Relaxed structures: KNa2Au3P2

One point defect at a time was put into KNa2Au3P2: Na vacancy; P vacancy; K-on-Au antisite. The perfect cell has 32 atoms. Its lattice was held, and the atoms relaxed.

KNa2Au3P2 (R-3m), relaxed in r2SCAN:
{"group": "R-3m", "cell": {"a": 5.863, "c": 18.777}, "sites": [["Au", "9d", 0, 0.5, 0.5], ["K", "3a", 0, 0, 0], ["Na", "6c", 0, 0, 0.4124], ["P", "6c", 0, 0, 0.2582]]}

A neutral Na vacancy in KNa2Au3P2 (R-3m), 32-atom cell, relaxed in r2SCAN:
{"group": "R3m", "cell": {"a": 11.726, "c": 18.777}, "sites": [["Au", "9b", 0.0816, 0.1631, 0.1652], ["Au", "9b", 0.1659, 0.0829, 0.8277], ["Au", "18c", 0.0806, 0.4122, 0.1704], ["K", "3a", 0, 0, 0.9989], ["K", "9b", 0.0296, 0.5148, 0.0053], ["Na", "3a", 0, 0, 0.5758], ["Na", "9b", 0.0017, 0.5008, 0.4106], ["Na", "9b", 0.0026, 0.5013, 0.5878], ["P", "3a", 0, 0, 0.2593], ["P", "3a", 0, 0, 0.7353], ["P", "9b", 0.0004, 0.5002, 0.7444], ["P", "9b", 0.1713, 0.3426, 0.5906]]}

A neutral Na vacancy in KNa2Au3P2 (R-3m), 32-atom cell, relaxed in PBEsol:
{"group": "R3m", "cell": {"a": 11.605, "c": 18.729}, "sites": [["Au", "9b", 0.0819, 0.1638, 0.165], ["Au", "9b", 0.166, 0.083, 0.8282], ["Au", "18c", 0.0811, 0.4131, 0.1702], ["K", "3a", 0, 0, 0.999], ["K", "9b", 0.0301, 0.5151, 0.0052], ["Na", "3a", 0, 0, 0.5762], ["Na", "9b", 0.0014, 0.5007, 0.4112], ["Na", "9b", 0.0023, 0.5012, 0.5872], ["P", "3a", 0, 0, 0.2592], ["P", "3a", 0, 0, 0.7353], ["P", "9b", 0.1672, 0.3344, 0.0771], ["P", "9b", 0.1712, 0.3424, 0.5914]]}

A neutral P vacancy in KNa2Au3P2 (R-3m), 32-atom cell, relaxed in r2SCAN:
{"group": "R3m", "cell": {"a": 11.726, "c": 18.777}, "sites": [["Au", "9b", 0.0768, 0.1537, 0.1493], ["Au", "9b", 0.1677, 0.0838, 0.8311], ["Au", "18c", 0.0816, 0.4129, 0.1723], ["K", "3a", 0, 0, 0.9914], ["K", "9b", 0.1689, 0.3379, 0.3358], ["Na", "3a", 0, 0, 0.4234], ["Na", "3a", 0, 0, 0.5896], ["Na", "9b", 0.0118, 0.5059, 0.5868], ["Na", "9b", 0.1672, 0.3343, 0.7469], ["P", "3a", 0, 0, 0.7408], ["P", "9b", 0.1696, 0.3392, 0.5938], ["P", "9b", 0.1747, 0.3494, 0.0768]]}

A neutral P vacancy in KNa2Au3P2 (R-3m), 32-atom cell, relaxed in PBEsol:
{"group": "R3m", "cell": {"a": 11.605, "c": 18.729}, "sites": [["Au", "9b", 0.0773, 0.1546, 0.1514], ["Au", "9b", 0.1676, 0.0838, 0.8316], ["Au", "18c", 0.0818, 0.4131, 0.1718], ["K", "3a", 0, 0, 0.9923], ["K", "9b", 0.1694, 0.3388, 0.3357], ["Na", "3a", 0, 0, 0.4231], ["Na", "3a", 0, 0, 0.5892], ["Na", "9b", 0.0082, 0.5041, 0.5858], ["Na", "9b", 0.1667, 0.3333, 0.747], ["P", "3a", 0, 0, 0.7405], ["P", "9b", 0.1692, 0.3384, 0.5941], ["P", "9b", 0.1737, 0.3475, 0.0761]]}

A neutral K-on-Au antisite in KNa2Au3P2 (R-3m), 32-atom cell, relaxed in r2SCAN:
{"group": "C2/m", "cell": {"a": 14.231, "b": 11.726, "c": 9.22, "beta": 104.35}, "sites": [["Au", "2b", 0, 0.5, 0], ["Au", "4f", 0.25, 0.25, 0.5], ["Au", "8j", 0.1209, 0.3775, 0.2515], ["Au", "8j", 0.1353, 0.1299, 0.2498], ["K", "2a", 0, 0, 0], ["K", "4h", 0, 0.2421, 0.5], ["K", "4i", 0.2433, 0.5, 0.9924], ["Na", "4i", 0.1615, 0, 0.6175], ["Na", "4i", 0.1661, 0.5, 0.5785], ["Na", "8j", 0.0891, 0.2695, 0.9081], ["P", "4i", 0.0156, 0.5, 0.7437], ["P", "4i", 0.0302, 0, 0.3262], ["P", "8j", 0.2391, 0.2335, 0.7586]]}

A neutral K-on-Au antisite in KNa2Au3P2 (R-3m), 32-atom cell, relaxed in PBEsol:
{"group": "C2/m", "cell": {"a": 14.17, "b": 11.605, "c": 9.158, "beta": 104.76}, "sites": [["Au", "2b", 0, 0.5, 0], ["Au", "4f", 0.25, 0.25, 0.5], ["Au", "8j", 0.1232, 0.3758, 0.2472], ["Au", "8j", 0.1258, 0.1261, 0.266], ["K", "2a", 0, 0, 0], ["K", "4h", 0, 0.2514, 0.5], ["K", "4i", 0.2447, 0.5, 0.9909], ["Na", "4i", 0.164, 0.5, 0.582], ["Na", "4i", 0.1715, 0, 0.6073], ["Na", "8j", 0.0882, 0.2694, 0.9047], ["P", "4i", 0.0106, 0, 0.3264], ["P", "4i", 0.0117, 0.5, 0.7411], ["P", "8j", 0.244, 0.2482, 0.7619]]}
